Relaxed point defects in Ag2HgGeTeS3 (Cm)

Each is one defect in a periodic cell, named by the atoms that it adds and removes. Nearby atoms may have rearranged, and its site needn't be the most stable one. Unless it was free, the lattice is the bulk crystal's, which may come from another functional.

One interstitial H atom (Ag12Ge6HHg6S18Te6, charge +1), loosely relaxed in r2SCAN+rVV10:
49
Lattice="8.1907 -3.9781 -5.8568 -8.4065 3.9781 -5.9677 8.2986 7.9562 0.0555" pbc="T T T"
S 1.954 2.205 -10.516
S 6.044 6.17 -10.424
Hg 1.379 -0.011 -9.289
Ge 1.73 3.964 -9.119
Hg 5.846 4.034 -8.977
Ge 5.795 7.936 -9.044
S 3.974 -0.056 -7.982
S -0.109 4.029 -7.877
H 3.961 1.322 -7.809
S 8.205 3.959 -7.809
S 3.986 7.867 -7.758
Te 3.647 3.769 -7.353
Te -4.707 4.015 -7.366
Te 7.702 -0.024 -7.251
Te 11.934 4.136 -7.267
Te 7.735 7.898 -7.33
Te -0.509 7.986 -7.293
Ag -0.006 2.355 -6.072
Ag 12.517 1.707 -5.976
Ag 4.253 6.145 -5.959
Ag -4.002 6.388 -5.956
Ag 4.26 9.585 -5.979
Ag 8.519 2.351 -5.932
Ag 8.424 5.534 -5.878
Ag 0.176 5.599 -5.943
Ag 0.044 10.354 -5.859
Ag 8.323 -2.418 -5.848
Ag 4.182 -1.363 -5.85
Ag 4.144 1.852 -5.167
S -2.088 2.149 -4.576
S -2.029 5.776 -4.59
S 2.088 9.704 -4.589
S 6.145 -2.208 -4.493
S 1.845 1.783 -4.483
S 10.433 1.791 -4.453
S 6.246 5.752 -4.515
S 2.125 6.129 -4.496
S 6.391 2.202 -4.438
S 10.357 6.167 -4.443
Ge -2.223 3.968 -3.301
Ge 1.864 7.95 -3.191
Ge 1.775 -0.029 -3.13
Ge 6.043 3.998 -3.112
Hg 5.888 7.872 -3.079
Hg 5.893 -0.046 -3.032
Hg 1.734 4.029 -2.997
Hg 10.047 3.962 -3.007
S 4.156 3.972 -1.923
S 8.232 7.922 -1.844

One interstitial H atom (Ag12Ge6HHg6S18Te6, charge -1), loosely relaxed in r2SCAN+rVV10:
49
Lattice="8.1907 -3.9781 -5.8568 -8.4065 3.9781 -5.9677 8.2986 7.9562 0.0555" pbc="T T T"
S 1.967 2.165 -10.432
S 6.164 6.128 -10.371
Ge 1.704 3.953 -9.096
Ge 5.91 7.919 -9.05
Hg 1.7 -0.04 -8.947
Hg 5.799 3.991 -8.771
S -0.178 3.917 -7.91
S 4.088 -0.038 -7.764
S 4.064 7.914 -7.799
S 8.076 3.966 -7.574
Te 11.58 3.929 -7.373
Te 7.803 -0.05 -7.261
Te -4.705 3.944 -7.343
Te 3.525 3.968 -7.269
Te -0.502 7.918 -7.325
Te 7.793 7.958 -7.262
Ag 4.297 -1.87 -6.03
Ag 0.155 5.442 -5.968
Ag 0.176 10.416 -5.971
Ag 8.408 -2.473 -5.875
Ag 4.239 1.598 -5.887
Ag 12.632 1.813 -5.915
Ag 0.113 2.416 -5.899
Ag -4.007 6.291 -5.903
Ag 4.308 9.495 -5.876
Ag 8.425 2.278 -5.78
Ag 8.439 5.62 -5.757
Ag 4.321 6.368 -5.846
H -0.019 7.942 -4.564
S 6.231 -2.231 -4.497
S 2.08 1.766 -4.493
S -2.045 2.177 -4.512
S 6.207 2.166 -4.471
S -2.028 5.779 -4.494
S 2.104 6.067 -4.549
S 2.114 9.798 -4.538
S 10.444 1.765 -4.45
S 6.252 5.75 -4.424
S 10.459 6.152 -4.436
Ge 1.179 7.932 -3.59
Ge 1.812 -0.024 -3.157
Ge -2.278 3.977 -3.19
Hg 5.817 -0.046 -3.097
Ge 5.998 3.952 -3.109
Hg 1.827 3.992 -3.023
Hg 10.055 3.959 -3.037
Hg 5.673 7.97 -2.949
S 8.212 7.943 -1.951
S 4.186 3.965 -1.813

One S vacancy (Ag12Ge6Hg6S17Te6, charge +2), loosely relaxed in r2SCAN+rVV10:
47
Lattice="8.1907 -3.9781 -5.8568 -8.4065 3.9781 -5.9677 8.2986 7.9562 0.0555" pbc="T T T"
S 6.147 6.22 -10.39
Hg 5.765 4.097 -9.006
Ge 5.843 7.969 -9.006
Hg 1.586 -0.617 -8.682
Ge 1.609 4.866 -8.502
S -0.181 3.734 -7.966
S 4.041 0.089 -7.869
S 8.145 3.949 -7.792
S 4.003 7.871 -7.751
Te 3.578 3.708 -7.387
Te -0.431 7.972 -7.381
Te 11.884 3.992 -7.292
Te 7.785 0.021 -7.206
Te -4.857 3.871 -7.247
Te 7.736 8.068 -7.212
Ag 7.508 -2.581 -6.333
Ag -3.594 6.094 -6.275
Ag 0.116 5.526 -6.153
Ag 4.399 -1.583 -6.002
Ag 4.199 6.077 -5.982
Ag 8.402 5.61 -5.936
Ag 0.131 10.377 -5.881
Ag 4.316 1.385 -5.773
Ag 12.56 1.719 -5.825
Ag 0.219 2.488 -5.834
Ag 8.403 2.472 -5.784
Ag 4.36 9.408 -5.842
S 6.217 5.745 -4.556
S 2.019 6.052 -4.558
S 10.431 6.353 -4.61
S 2.104 9.613 -4.553
S 2.16 1.902 -4.453
S -2.017 2.228 -4.548
S -1.941 5.804 -4.521
S 10.392 1.98 -4.403
S 6.226 2.213 -4.435
S 6.186 -2.112 -4.339
Ge 1.805 0.088 -3.197
Ge -2.244 4.005 -3.199
Ge 1.787 7.817 -3.198
Hg 5.764 7.942 -3.221
Ge 6.006 4.037 -3.122
Hg 10.121 4.399 -3.068
Hg 5.725 0.216 -2.882
Hg 1.813 4.012 -2.928
S 8.202 7.681 -2.061
S 4.207 3.999 -1.801

One S vacancy (Ag12Ge6Hg6S17Te6), relaxed in r2SCAN+rVV10:
47
Lattice="8.1907 -3.9781 -5.8568 -8.4065 3.9781 -5.9677 8.2986 7.9562 0.0555" pbc="T T T"
S 2.027 2.215 -10.552
S 6.106 6.157 -10.393
Hg 1.579 0.023 -9.319
Hg 5.901 3.822 -9.194
Ge 5.247 -0.001 -9.059
Ge 1.807 3.964 -9.127
Ge 5.927 7.905 -8.992
S -0.028 4.081 -7.881
S 8.238 3.888 -7.848
S 4.062 7.859 -7.774
Te 3.761 3.712 -7.429
Te -4.683 3.983 -7.383
Te 7.403 0.029 -7.318
Te 12.057 4.197 -7.337
Te 7.919 7.971 -7.331
Te -0.548 7.889 -7.246
Ag -3.905 6.437 -6.063
Ag 8.393 -2.184 -5.951
Ag 12.569 1.776 -5.983
Ag 8.524 2.221 -5.965
Ag 0.034 2.466 -6.016
Ag 8.224 5.532 -5.999
Ag 4.285 6.073 -6.021
Ag 4.382 9.542 -5.995
Ag 0.09 10.26 -5.897
Ag 0.221 5.477 -5.77
Ag 4.108 1.981 -5.26
Ag 12.37 5.948 -5.217
S -2.06 2.288 -4.601
S -2.064 5.633 -4.643
S 2.157 9.745 -4.592
S 10.463 1.806 -4.467
S 6.222 5.8 -4.458
S 2.205 6.153 -4.458
S 6.312 -2.196 -4.386
S 1.855 1.798 -4.424
S 6.36 2.263 -4.437
S 10.111 6.138 -4.395
Ge 1.914 7.984 -3.179
Hg 5.996 8.112 -3.238
Ge 1.748 -0.015 -3.088
Ge 5.99 4.044 -3.076
Hg 5.946 0.064 -3.022
Hg 10.026 3.886 -2.936
Hg 1.478 4.086 -2.947
S 4.07 4.038 -1.942
S 8.232 7.957 -1.762

One S vacancy (Ag12Ge6Hg6S17Te6, charge +1, atomic moments summing to 0.7 μB), relaxed in r2SCAN+rVV10:
47
Lattice="8.1907 -3.9781 -5.8568 -8.4065 3.9781 -5.9677 8.2986 7.9562 0.0555" pbc="T T T"
S 1.981 2.206 -10.578
S 6.082 6.19 -10.439
Hg 1.445 0.049 -9.359
Hg 5.922 3.894 -9.25
Ge 1.807 3.962 -9.148
Ge 5.897 7.892 -8.976
S 8.236 3.87 -7.889
S -0.007 4.075 -7.867
S 4.042 7.83 -7.744
Te 3.792 3.616 -7.501
Te -4.701 3.939 -7.403
Te 12.058 4.315 -7.364
Te 7.479 0.054 -7.281
Te 7.881 7.856 -7.308
Te -0.52 7.977 -7.25
Ag 0.083 2.339 -6.123
Ag 4.235 5.953 -6.07
Ag -3.978 6.322 -6.056
Ag 8.338 -2.24 -5.967
Ag 12.533 1.926 -6.038
Ag 8.216 5.396 -5.961
Ag 4.346 9.533 -5.97
Ag 8.499 2.321 -5.911
Ag 0.303 5.603 -5.883
Ag 0.098 10.359 -5.865
Ag 4.093 -1.984 -5.203
Ag 4.091 2.034 -5.225
S -2.008 2.223 -4.665
S -1.996 5.678 -4.732
S 2.151 9.755 -4.601
S 10.46 1.812 -4.473
S 6.186 5.765 -4.487
S 1.837 1.844 -4.41
S 6.347 2.248 -4.401
S 2.221 6.131 -4.44
S 10.105 6.155 -4.432
S 6.322 -2.2 -4.341
Ge -2.613 3.977 -3.321
Ge 1.925 7.986 -3.2
Hg 5.987 8.03 -3.238
Ge 1.747 -0.005 -3.123
Ge 5.994 4.039 -3.058
Hg 5.97 0.061 -2.966
Hg 10.049 3.903 -2.943
Hg 1.604 4.075 -2.875
S 4.106 4.051 -1.861
S 8.223 7.949 -1.807

Hg in place of one Ag atom (Ag11Ge6Hg7S18Te6, charge +1), loosely relaxed in r2SCAN+rVV10:
48
Lattice="8.1907 -3.9781 -5.8568 -8.4065 3.9781 -5.9677 8.2986 7.9562 0.0555" pbc="T T T"
S 1.923 2.14 -10.393
S 6.145 6.161 -10.416
Ge 1.7 3.983 -9.067
Ge 5.895 7.936 -9.063
Hg 5.766 3.974 -8.995
Hg 1.649 -0.121 -8.937
S 4.031 -0.027 -7.793
S -0.14 3.972 -7.828
S 8.154 3.965 -7.801
S 4.038 7.941 -7.84
Te 7.794 0.219 -7.345
Te -4.684 3.924 -7.339
Te 3.601 3.954 -7.314
Te -0.531 7.897 -7.335
Te 7.753 7.973 -7.27
Te 11.873 3.965 -7.212
Hg 8.359 -2.099 -6.029
Ag -4.12 6.323 -5.964
Ag 4.219 -1.612 -5.861
Ag 4.227 1.589 -5.893
Ag 0.104 2.387 -5.911
Ag 0.084 5.53 -5.872
Ag 8.374 5.577 -5.902
Ag 4.277 6.348 -5.923
Ag 4.278 9.485 -5.887
Ag 0.117 10.226 -5.936
Ag 12.577 1.586 -5.835
Ag 8.434 2.573 -5.713
S -2.126 5.743 -4.572
S 2.089 6.194 -4.551
S 6.209 -2.167 -4.474
S 2.067 1.78 -4.5
S 10.405 1.761 -4.464
S -2.058 2.156 -4.524
S 6.203 2.213 -4.505
S 6.228 5.776 -4.473
S 10.328 6.184 -4.451
S 2.101 9.726 -4.526
Ge -2.351 3.956 -3.223
Hg 1.815 3.991 -3.151
Ge 1.826 7.95 -3.162
Ge 1.841 0.001 -3.138
Ge 5.977 3.987 -3.126
Hg 5.82 7.934 -3.054
Hg 5.901 0.087 -3.022
Hg 10.054 3.983 -3.029
S 4.131 3.975 -1.887
S 8.271 7.938 -1.821

Hg in place of one Ag atom (Ag11Ge6Hg7S18Te6, charge -1), loosely relaxed in r2SCAN+rVV10:
48
Lattice="8.1907 -3.9781 -5.8568 -8.4065 3.9781 -5.9677 8.2986 7.9562 0.0555" pbc="T T T"
Hg 0.247 0.742 -11.607
S 2.155 2.533 -10.396
S 5.946 6.166 -10.278
Hg 1.517 0.166 -9.116
Ge 1.837 4.216 -9.042
Ge 5.803 8.014 -8.983
Hg 5.872 4.035 -8.735
S 3.97 0.048 -7.928
S -0.079 4.015 -7.896
S 3.94 8.046 -7.78
S 8.249 3.834 -7.62
Te -0.518 7.776 -7.454
Te 7.688 -0.399 -7.252
Te 12.073 4.006 -7.325
Te -4.853 4.067 -7.329
Te 3.626 4.123 -7.172
Te 7.729 7.968 -7.235
Ag 4.461 -1.508 -6.031
Ag 4.26 1.597 -6.001
Ag 8.345 1.943 -5.955
Ag 0.152 2.438 -5.982
Ag 12.466 1.643 -5.887
Ag 0.169 5.461 -5.878
Ag 8.489 5.607 -5.889
Ag -3.884 6.432 -5.868
Ag -0.214 9.951 -5.919
Ag 4.209 6.553 -5.787
Ag 4.023 9.616 -5.823
S -2.144 2.387 -4.745
S 2.099 1.835 -4.575
S 6.241 5.67 -4.615
S 10.528 6.252 -4.625
S 10.35 1.998 -4.465
S 6.187 2.107 -4.502
S 6.226 -2.139 -4.406
S -1.938 5.886 -4.432
S 2.08 6.04 -4.398
S 1.905 9.608 -4.438
Hg 5.838 8.094 -3.398
Ge 1.783 0.023 -3.304
Ge 5.963 3.944 -3.226
Ge -2.311 4.034 -3.215
Hg 10.001 4.218 -3.164
Ge 1.858 7.853 -3.09
Hg 5.786 0.008 -2.946
Hg 1.733 3.895 -2.926
S 8.149 7.705 -2.282
S 4.173 3.942 -1.896

Ge in place of one Te atom (Ag12Ge7Hg6S18Te5, charge -2), loosely relaxed in r2SCAN+rVV10:
48
Lattice="8.1907 -3.9781 -5.8568 -8.4065 3.9781 -5.9677 8.2986 7.9562 0.0555" pbc="T T T"
S 1.951 2.151 -10.371
S 6.124 6.188 -10.356
Ge 1.754 3.981 -9.13
Hg 5.86 4.031 -8.98
Ge 5.984 7.949 -8.854
Hg 1.231 -0.056 -8.528
S 3.945 0.006 -7.857
S -0.086 4.036 -7.868
S 8.261 3.905 -7.768
S 3.958 7.961 -7.845
Te -4.667 3.957 -7.399
Te 12.051 3.994 -7.356
Te 7.725 -0.055 -7.279
Te 3.644 3.985 -7.337
Te -0.55 7.981 -7.345
Ge 7.459 8.009 -6.944
Ag 0.148 2.208 -6.17
Ag 8.415 5.839 -6.18
Ag 4.26 -1.56 -5.919
Ag 4.207 1.564 -5.929
Ag 0.086 5.584 -5.909
Ag -4.112 6.331 -5.89
Ag 4.259 6.397 -5.916
Ag 4.216 9.483 -5.871
Ag 0.112 10.35 -5.862
Ag 8.389 -2.429 -5.805
Ag 12.576 1.667 -5.839
Ag 8.339 2.32 -5.828
S -2.037 2.287 -4.645
S 6.285 5.714 -4.597
S 6.19 -2.244 -4.474
S 2.033 1.811 -4.529
S 10.374 1.813 -4.491
S 6.164 2.178 -4.478
S -2.077 5.789 -4.524
S 2.09 6.113 -4.517
S 10.323 6.181 -4.522
S 2.09 9.754 -4.461
Hg 5.97 7.975 -3.297
Ge 1.835 0 -3.196
Ge -2.375 3.982 -3.185
Ge 1.893 7.935 -3.197
Hg 5.925 -0.077 -3.11
Ge 5.943 3.998 -3.141
Hg 1.754 3.966 -3
Hg 10.04 4.017 -3.024
S -0.006 -0.014 -1.94
S 4.114 3.96 -1.842

Ge in place of one Te atom (Ag12Ge7Hg6S18Te5), relaxed in r2SCAN+rVV10:
48
Lattice="8.1907 -3.9781 -5.8568 -8.4065 3.9781 -5.9677 8.2986 7.9562 0.0555" pbc="T T T"
S 2.025 2.142 -10.47
S 6.057 6.204 -10.411
Ge 1.696 3.877 -9.116
Hg 5.702 4.023 -9.048
Hg 1.393 -0.01 -8.904
Ge 6.012 7.944 -8.921
S 4.05 0.01 -7.871
S -0.186 3.643 -7.877
S 8.13 4.316 -7.806
S 4.072 7.936 -7.769
Te -4.653 4.033 -7.366
Te -0.479 7.954 -7.358
Te 7.84 -0.004 -7.272
Te 3.567 3.952 -7.319
Te 11.849 3.968 -7.255
Ge 7.834 7.957 -7.144
Ag -0.018 5.441 -6.172
Ag 8.304 2.515 -6.091
Ag 4.237 -1.571 -5.951
Ag 4.281 9.612 -5.953
Ag 4.285 1.551 -5.921
Ag 0.105 2.265 -5.865
Ag 4.111 6.319 -5.854
Ag -3.963 6.395 -5.907
Ag 0.064 10.335 -5.852
Ag 8.388 -2.406 -5.81
Ag 12.42 1.595 -5.783
Ag 8.386 5.705 -5.79
S 1.903 6.224 -4.555
S 2.126 9.797 -4.564
S 6.193 -2.252 -4.505
S 10.213 1.731 -4.473
S 2.108 1.774 -4.504
S -2.075 2.177 -4.526
S 6.258 2.197 -4.513
S -1.987 5.784 -4.521
S 6.163 5.789 -4.5
S 10.396 6.18 -4.424
Hg 5.808 -0.05 -3.211
Ge -2.269 3.992 -3.175
Ge 6.02 3.978 -3.153
Ge 1.812 8.052 -3.217
Ge 1.835 0.004 -3.129
Hg 1.824 4.052 -3.1
Hg 10.173 3.901 -2.983
Hg 5.888 7.971 -3.008
S 4.182 3.981 -1.895
S 8.276 7.945 -1.842

Ge in place of one Te atom (Ag12Ge7Hg6S18Te5, charge -1, atomic moments summing to 0.6 μB), loosely relaxed in r2SCAN+rVV10:
48
Lattice="8.1907 -3.9781 -5.8568 -8.4065 3.9781 -5.9677 8.2986 7.9562 0.0555" pbc="T T T"
S 2.001 2.167 -10.423
S 6.088 6.2 -10.38
Ge 1.716 3.945 -9.119
Hg 5.766 4.02 -9.011
Ge 5.999 7.954 -8.89
Hg 1.288 -0.031 -8.771
S 4 0.005 -7.885
S -0.137 3.86 -7.857
S 8.175 4.084 -7.779
S 4.008 7.949 -7.818
Te -4.675 3.984 -7.361
Te -0.517 7.994 -7.354
Te 7.779 -0.065 -7.283
Te 3.599 3.984 -7.33
Te 11.92 3.977 -7.28
Ge 7.656 7.973 -7.062
Ag 4.258 1.56 -5.952
Ag 0.123 2.25 -5.967
Ag 8.333 2.363 -5.976
Ag 0.057 5.561 -6.044
Ag 4.282 -1.549 -5.948
Ag 8.406 5.734 -5.924
Ag -4.031 6.362 -5.92
Ag 4.208 6.375 -5.885
Ag 4.243 9.519 -5.898
Ag 8.4 -2.451 -5.78
Ag 12.513 1.621 -5.814
Ag 0.088 10.374 -5.849
S -2.066 2.217 -4.577
S 6.195 -2.235 -4.481
S 2.097 1.787 -4.514
S 10.302 1.781 -4.484
S 6.212 2.18 -4.495
S -2.032 5.786 -4.531
S 6.212 5.754 -4.518
S 2.009 6.167 -4.533
S 10.388 6.186 -4.474
S 2.099 9.759 -4.51
Ge 1.838 0.001 -3.162
Ge -2.317 3.99 -3.19
Ge 1.829 7.983 -3.196
Hg 5.866 -0.051 -3.121
Hg 1.777 4.008 -3.074
Ge 5.985 3.972 -3.145
Hg 5.902 7.975 -3.109
Hg 10.096 3.966 -3.023
S -0.015 -0.006 -1.925
S 4.148 3.977 -1.883

One Hg vacancy (Ag12Ge6Hg5S18Te6, charge -2), loosely relaxed in r2SCAN+rVV10:
47
Lattice="8.1907 -3.9781 -5.8568 -8.4065 3.9781 -5.9677 8.2986 7.9562 0.0555" pbc="T T T"
S 6.014 6.164 -10.383
S 1.955 2.188 -10.318
Ge 1.724 3.988 -9.098
Ge 5.951 7.963 -8.977
Hg 5.862 3.98 -8.912
S 3.923 -0.011 -7.983
Te -0.084 0.012 -7.858
S -0.093 4.037 -7.78
S 8.209 3.928 -7.703
S 4.088 7.991 -7.738
Te -4.663 3.995 -7.351
Te -0.518 8.067 -7.356
Te 7.778 -0.114 -7.293
Te 3.622 3.973 -7.303
Te 11.928 3.955 -7.265
Ag 0.01 2.087 -6.078
Ag 4.175 -1.507 -6.001
Ag 4.209 1.479 -6.001
Ag 8.292 5.895 -6.028
Ag 8.341 2.217 -5.875
Ag 0.054 5.729 -5.94
Ag 4.215 6.311 -5.883
Ag -4.157 6.396 -5.854
Ag 12.462 1.595 -5.847
Ag 4.143 9.57 -5.763
Ag 8.398 -2.44 -5.682
Ag 0.094 10.394 -5.746
S 2.038 1.761 -4.554
S -2.055 2.203 -4.573
S 6.093 -2.208 -4.522
S 6.155 2.187 -4.515
S -2.086 5.769 -4.535
S 6.228 5.795 -4.502
S 2.046 6.114 -4.489
S 10.313 6.19 -4.486
S 10.335 1.862 -4.417
S 2.048 9.76 -4.397
Ge 1.844 0.002 -3.156
Ge -2.347 3.977 -3.174
Ge 6.007 3.984 -3.166
Ge 1.82 7.954 -3.184
Hg 1.782 3.93 -3.099
Hg 5.977 -0.042 -3.022
Hg 10.145 4.04 -2.984
Hg 5.958 8.008 -3.039
S 0.026 0.001 -1.856
S 4.169 3.952 -1.905

One Hg vacancy (Ag12Ge6Hg5S18Te6), loosely relaxed in r2SCAN+rVV10:
47
Lattice="8.1907 -3.9781 -5.8568 -8.4065 3.9781 -5.9677 8.2986 7.9562 0.0555" pbc="T T T"
S 6.05 6.175 -10.43
S 1.336 1.677 -9.766
Ge 5.994 8.041 -9.148
Hg 5.647 4.057 -8.897
Ge 1.46 3.827 -8.826
Te 0.218 0.187 -8.186
S 3.984 -0.026 -7.967
S 8.109 4.204 -7.75
S 4.259 7.95 -7.751
S -0.306 4.017 -7.512
Te -0.376 8.074 -7.446
Te 7.886 -0.02 -7.274
Te 3.497 3.902 -7.209
Te 11.853 3.871 -7.172
Te -4.781 3.96 -7.223
Ag -3.551 6.248 -6.204
Ag 4.071 -1.562 -6.065
Ag 4.284 1.433 -5.956
Ag 0 1.942 -6.035
Ag 8.293 2.44 -5.987
Ag 8.254 -2.406 -5.85
Ag 4.159 6.304 -5.859
Ag 0.014 5.867 -5.838
Ag 4.213 9.491 -5.765
Ag 12.379 1.486 -5.719
Ag 8.472 5.466 -5.68
Ag 0.148 10.342 -5.748
S 6.036 -2.083 -4.533
S 2.061 1.687 -4.532
S -2.029 2.106 -4.509
S 6.208 2.135 -4.48
S 6.212 5.79 -4.526
S 10.177 1.457 -4.426
S -2.051 5.793 -4.364
S 2.034 6.133 -4.433
S 10.419 6.125 -4.356
S 2.122 9.729 -4.421
Hg 1.825 3.861 -3.16
Ge 6.068 3.972 -3.187
Ge 1.798 -0.029 -3.096
Ge -2.278 3.896 -3.125
Ge 1.809 7.986 -3.142
Hg 10.296 3.755 -3.001
Hg 5.842 7.942 -2.966
Hg 5.811 0.012 -2.924
S 4.237 3.969 -1.913
S 8.239 7.886 -1.811

Ge in place of one Ag atom (Ag11Ge7Hg6S18Te6, charge +1), loosely relaxed in r2SCAN+rVV10:
48
Lattice="8.1907 -3.9781 -5.8568 -8.4065 3.9781 -5.9677 8.2986 7.9562 0.0555" pbc="T T T"
S 1.951 2.288 -10.382
S 6.141 6.21 -10.436
Ge 5.915 7.973 -9.058
Hg 1.703 0.035 -8.957
Hg 5.785 4.009 -8.982
Ge 1.75 4.074 -9.028
S 4.047 8.026 -7.866
S 4.062 0.013 -7.767
S 8.142 3.884 -7.769
S -0.11 3.994 -7.802
Te -4.776 3.936 -7.373
Te 11.909 3.955 -7.29
Te 3.649 4.078 -7.284
Te 7.785 7.934 -7.28
Te -0.499 7.978 -7.339
Te 7.838 -0.14 -7.191
Ag 4.346 -1.679 -5.953
Ag 0.071 10.432 -6.014
Ge 8.329 -2.594 -5.852
Ag 4.269 1.703 -5.938
Ag 0.125 2.345 -5.939
Ag 8.422 5.52 -5.903
Ag 0.082 5.604 -5.9
Ag -4.063 6.277 -5.912
Ag 4.188 6.506 -5.872
Ag 12.571 1.595 -5.83
Ag 8.409 2.343 -5.815
Ag 4.201 9.517 -5.845
S -2.07 2.219 -4.587
S 6.209 5.704 -4.587
S 10.427 6.189 -4.574
S 6.278 -2.113 -4.47
S 2.107 1.833 -4.547
S 6.233 2.192 -4.48
S -2.056 5.748 -4.484
S 2.049 6.156 -4.488
S 2.019 9.758 -4.516
S 10.412 1.842 -4.448
Ge 1.822 0.004 -3.281
Hg 5.723 7.92 -3.287
Ge -2.303 3.938 -3.17
Ge 1.787 7.96 -3.162
Ge 6.004 3.997 -3.141
Hg 10.042 4.068 -3.084
Hg 1.825 3.966 -3.032
Hg 5.908 0.184 -2.902
S 8.186 7.877 -2.142
S 4.183 3.942 -1.853

Ag in place of one Hg atom (Ag13Ge6Hg5S18Te6, charge -1), relaxed in r2SCAN+rVV10:
48
Lattice="8.1907 -3.9781 -5.8568 -8.4065 3.9781 -5.9677 8.2986 7.9562 0.0555" pbc="T T T"
S 1.987 2.257 -10.468
S 6.057 6.171 -10.375
Ag 1.633 0.016 -9.259
Ge 1.731 3.991 -9.101
Ge 5.9 7.951 -8.979
Hg 5.825 3.987 -8.93
S 3.94 -0.004 -7.913
S 8.198 3.945 -7.751
S -0.11 3.983 -7.837
S 4.036 7.943 -7.756
Te 7.876 7.962 -7.365
Te 7.725 -0.107 -7.254
Te 3.613 3.935 -7.309
Te -4.684 4.007 -7.339
Te 11.93 3.99 -7.275
Te -0.546 8.011 -7.328
Ag 0.093 5.63 -5.97
Ag 4.222 -1.524 -5.94
Ag 4.24 1.492 -5.921
Ag 12.503 1.622 -5.855
Ag 0.114 2.32 -5.945
Ag 8.384 2.266 -5.903
Ag 8.399 5.643 -5.895
Ag 4.222 6.279 -5.885
Ag -4 6.409 -5.914
Ag 4.244 9.59 -5.881
Ag 0.07 10.406 -5.818
Ag 8.388 -2.503 -5.726
S -2.06 2.212 -4.566
S 6.157 -2.211 -4.476
S 2.081 1.78 -4.501
S 6.204 2.183 -4.495
S -2.041 5.768 -4.52
S 6.23 5.758 -4.505
S 2.054 6.117 -4.496
S 2.069 9.687 -4.539
S 10.36 1.842 -4.437
S 10.372 6.168 -4.443
Ge -2.351 3.977 -3.178
Ge 1.832 7.943 -3.183
Ge 1.836 -0.004 -3.148
Ge 5.983 3.975 -3.147
Hg 5.911 7.975 -3.104
Hg 5.912 -0.016 -3.034
Hg 1.718 3.969 -3.047
Hg 10.085 3.995 -2.961
S -0.017 -0.005 -1.913
S 4.136 3.975 -1.905

Ag in place of one Hg atom (Ag13Ge6Hg5S18Te6, charge +1), loosely relaxed in r2SCAN+rVV10:
48
Lattice="8.1907 -3.9781 -5.8568 -8.4065 3.9781 -5.9677 8.2986 7.9562 0.0555" pbc="T T T"
S 5.931 6.221 -10.416
S 1.24 1.706 -9.77
Ag 2.7 -0.683 -9.453
Ge 5.898 8.086 -9.159
Ge 1.434 3.889 -8.856
Hg 5.648 4.066 -8.901
Hg 1.91 7.731 -8.922
Te 0.097 0.25 -8.142
S 4.228 0.212 -7.822
S 8.111 4.273 -7.802
S 4.222 8.054 -7.702
S -0.34 4.075 -7.555
Te -0.368 8.124 -7.464
Te 3.478 3.947 -7.259
Te 11.835 3.976 -7.251
Te 8.02 0.047 -7.247
Te -4.82 4.114 -7.234
Ag -3.484 6.349 -6.18
Ag 3.935 -1.482 -6.083
Ag -0.041 2.073 -6.03
Ag 8.306 2.539 -6.017
Ag 0.074 5.892 -5.901
Ag 4.153 6.323 -5.908
Ag 8.152 -2.343 -5.84
Ag 12.305 1.566 -5.799
Ag 4.285 9.75 -5.811
Ag -0.129 10.46 -5.846
Ag 4.261 1.655 -5.743
Ag 8.482 5.53 -5.722
S 1.929 9.415 -4.833
S 5.942 -2.051 -4.552
S 2.001 1.69 -4.568
S 6.213 5.808 -4.587
S -2.022 2.156 -4.471
S 6.288 2.167 -4.454
S 10.161 1.521 -4.44
S -1.963 5.847 -4.382
S 2.059 6.045 -4.45
S 10.401 6.133 -4.335
Ge 6.106 4.016 -3.203
Ge 1.774 7.897 -3.201
Ge 1.762 -0.012 -3.111
Hg 1.912 3.812 -3.149
Ge -2.094 3.97 -3.123
Hg 5.829 7.885 -3.026
Hg 5.768 0.021 -2.941
S -0.107 0.051 -1.915
S 4.274 4.011 -1.932

Ag in place of one Hg atom (Ag13Ge6Hg5S18Te6, atomic moments summing to 0.7 μB), loosely relaxed in r2SCAN+rVV10:
48
Lattice="8.1907 -3.9781 -5.8568 -8.4065 3.9781 -5.9677 8.2986 7.9562 0.0555" pbc="T T T"
S 6.125 6.168 -10.29
S 1.174 2.13 -9.885
Ge 2.452 4.206 -9.586
Ag 1.481 -0.361 -8.957
Ge 5.844 7.965 -8.944
S 0.269 3.614 -8.619
Hg 6.016 4.211 -8.57
S 3.895 0.072 -7.931
S 8.372 3.877 -7.698
S 3.99 7.962 -7.704
Te 12.119 4.058 -7.413
Te -4.722 3.934 -7.307
Te -0.447 7.671 -7.342
Te 7.718 -0.088 -7.207
Te 3.706 4.056 -7.204
Te 7.722 7.999 -7.182
Ag 0.068 2.627 -6.316
Ag 4.121 -1.488 -6.013
Ag -3.927 6.227 -6.001
Ag 4.104 1.574 -5.926
Ag 12.646 1.77 -5.88
Ag 8.413 5.591 -5.911
Ag 0.034 10.161 -5.938
Ag 8.172 -2.582 -5.837
Ag 8.257 2.245 -5.766
Ag 4.366 6.39 -5.765
Ag 4.319 9.516 -5.76
Ag -0.027 5.514 -5.599
S -1.953 2.446 -4.672
S 10.439 2.219 -4.617
S 2.065 9.666 -4.568
S 5.996 -2.242 -4.484
S 1.922 1.886 -4.544
S 6.087 2.141 -4.464
S 2.134 6.061 -4.483
S 10.356 6.312 -4.476
S 6.333 5.699 -4.397
S -2.157 5.951 -4.342
Hg 6.035 8.165 -3.293
Ge 1.811 0.123 -3.165
Ge 1.947 7.911 -3.21
Hg 5.79 -0.072 -3.135
Ge 5.984 3.92 -3.074
Ge -2.367 4.072 -3.14
Hg 1.734 3.963 -2.963
Hg 10.096 4.258 -2.984
S 8.264 7.842 -1.874
S 4.151 4.003 -1.802
